Relaxed crystal structures

AuTaO4 (P42/mcm), relaxed in r2SCAN:
{"group": "P4_2/mcm", "cell": {"a": 4.124, "c": 9.688}, "sites": [["Au", "2a", 0, 0, 0], ["Ta", "2d", 0.5, 0.5, 0.25], ["O", "8o", 0.2452, 0.2452, 0.1382]]}

AuTaO4 (P21/c), relaxed in r2SCAN:
{"group": "P2_1/c", "cell": {"a": 6.749, "b": 4.746, "c": 5.389, "beta": 125.39}, "sites": [["Ta", "2a", 0, 0, 0], ["Au", "2b", 0.5, 0, 0], ["O", "4e", 0.1011, 0.1817, 0.3806], ["O", "4e", 0.3493, 0.8376, 0.204]]}

AuTaO4 (C2/c), relaxed in r2SCAN:
{"group": "C2/c", "cell": {"a": 10.904, "b": 6.879, "c": 4.882, "beta": 118.04}, "sites": [["Ta", "4e", 0, 0.1644, 0.25], ["Au", "4c", 0.25, 0.25, 0], ["O", "8f", 0.1094, 0.9161, 0.5397], ["O", "8f", 0.1219, 0.3257, 0.565]]}

AuTaO4 (P21/c), relaxed in r2SCAN:
{"group": "P2_1/c", "cell": {"a": 6.744, "b": 5.014, "c": 5.661, "beta": 129.63}, "sites": [["Ta", "2a", 0, 0, 0], ["Au", "2b", 0.5, 0, 0], ["O", "4e", 0.1543, 0.3227, 0.322], ["O", "4e", 0.3018, 0.8133, 0.2809]]}

AuTaO4 (I212121), relaxed in r2SCAN:
{"group": "I2_12_12_1", "cell": {"a": 8.87, "b": 9.284, "c": 3.882}, "sites": [["Ta", "4a", 0.3993, 0, 0.25], ["Au", "4b", 0.25, 0.3456, 0], ["O", "4a", 0.145, 0, 0.25], ["O", "4a", 0.6228, 0, 0.25], ["O", "8d", 0.3659, 0.2017, 0.2396]]}

AuTaO4 (Imma), relaxed in r2SCAN:
{"group": "Imma", "cell": {"a": 5.779, "b": 12.695, "c": 4.848}, "sites": [["Au", "4c", 0.25, 0.25, 0.25], ["Ta", "4a", 0, 0, 0], ["O", "8g", 0.25, 0.5413, 0.25], ["O", "8h", 0, 0.1488, 0.1659]]}

AuTaO4 (Pbcm), relaxed in r2SCAN:
{"group": "Pbcm", "cell": {"a": 6.351, "b": 4.85, "c": 9.996}, "sites": [["Ta", "4c", 0.1817, 0.25, 0], ["Au", "4d", 0.7615, 0.2024, 0.25], ["O", "8e", 0.9072, 0.428, 0.1076], ["O", "8e", 0.3556, 0.4437, 0.1161]]}

AuTaO4 (P-1), relaxed in r2SCAN:
{"group": "P-1", "cell": {"a": 5.028, "b": 6.367, "c": 5.09, "alpha": 95.75, "beta": 95.72, "gamma": 76.8}, "sites": [["Ta", "2i", 0.0231, 0.1502, 0.2511], ["Au", "2i", 0.4927, 0.6498, 0.2563], ["O", "2i", 0.2454, 0.3195, 0.4412], ["O", "2i", 0.2141, 0.8777, 0.4347], ["O", "2i", 0.7492, 0.3955, 0.0804], ["O", "2i", 0.7888, 0.9437, 0.0471]]}

AuTaO4 (C2/c), relaxed in r2SCAN:
{"group": "C2/c", "cell": {"a": 9.39, "b": 4.564, "c": 9.418, "beta": 89.78}, "sites": [["Ta", "4e", 0, -0.0145, 0.25], ["Au", "4c", 0.25, 0.25, 0], ["O", "8f", 0.0707, 0.2211, 0.1067], ["O", "8f", 0.8567, 0.7496, 0.1791]]}

AuTaO4 (P2/c), relaxed in r2SCAN:
{"group": "P2/c", "cell": {"a": 5.086, "b": 5.516, "c": 5.498, "beta": 77.81}, "sites": [["Ta", "2e", 0, 0.1791, 0.25], ["Au", "2f", 0.5, 0.6615, 0.25], ["O", "4g", 0.2108, 0.8999, 0.4019], ["O", "4g", 0.2378, 0.3998, 0.3343]]}

AuSbO4 (C2/c), relaxed in r2SCAN:
{"group": "C2/c", "cell": {"a": 11.144, "b": 6.615, "c": 4.94, "beta": 120.04}, "sites": [["Sb", "4e", 0, 0.1594, 0.25], ["Au", "4c", 0.25, 0.25, 0], ["O", "8f", 0.1089, 0.9154, 0.5392], ["O", "8f", 0.1242, 0.3439, 0.5617]]}

AuSbO4 (P21/c), relaxed in r2SCAN:
{"group": "P2_1/c", "cell": {"a": 6.793, "b": 4.662, "c": 5.338, "beta": 125.13}, "sites": [["Sb", "2a", 0, 0, 0], ["Au", "2b", 0.5, 0, 0], ["O", "4e", 0.1113, 0.1742, 0.3919], ["O", "4e", 0.3479, 0.8432, 0.2055]]}

AuTaO4 (P21/c), relaxed in r2SCAN+rVV10:
{"group": "P2_1/c", "cell": {"a": 6.734, "b": 4.729, "c": 5.369, "beta": 125.72}, "sites": [["Ta", "2a", 0, 0, 0], ["Au", "2b", 0.5, 0, 0], ["O", "4e", 0.1023, 0.1784, 0.3846], ["O", "4e", 0.3503, 0.8388, 0.2055]]}

AuTaO4 (P21/m), relaxed in r2SCAN:
{"group": "P2_1/m", "cell": {"a": 3.88, "b": 6.702, "c": 6.107, "beta": 105.41}, "sites": [["Au", "2a", 0, 0, 0], ["Ta", "2e", 0.0654, 0.25, 0.5625], ["O", "2e", 0.2135, 0.25, 0.9272], ["O", "2e", 0.5495, 0.25, 0.5781], ["O", "4f", 0.0655, 0.5456, 0.6921]]}

AuSbO4 (P21/m), relaxed in r2SCAN:
{"group": "P2_1/m", "cell": {"a": 3.813, "b": 6.775, "c": 6.111, "beta": 105.4}, "sites": [["Au", "2a", 0, 0, 0], ["Sb", "2e", 0.0494, 0.25, 0.5575], ["O", "2e", 0.2041, 0.25, 0.9255], ["O", "2e", 0.5549, 0.25, 0.5775], ["O", "4f", 0.0807, 0.5447, 0.696]]}

AuTaO4 (Pmma), relaxed in r2SCAN:
{"group": "Pmma", "cell": {"a": 7.035, "b": 3.842, "c": 6.193}, "sites": [["Au", "2a", 0, 0, 0], ["Ta", "2e", 0.25, 0, 0.5383], ["O", "2e", 0.25, 0, 0.8722], ["O", "2f", 0.25, 0.5, 0.5581], ["O", "4i", 0.5463, 0, 0.684]]}
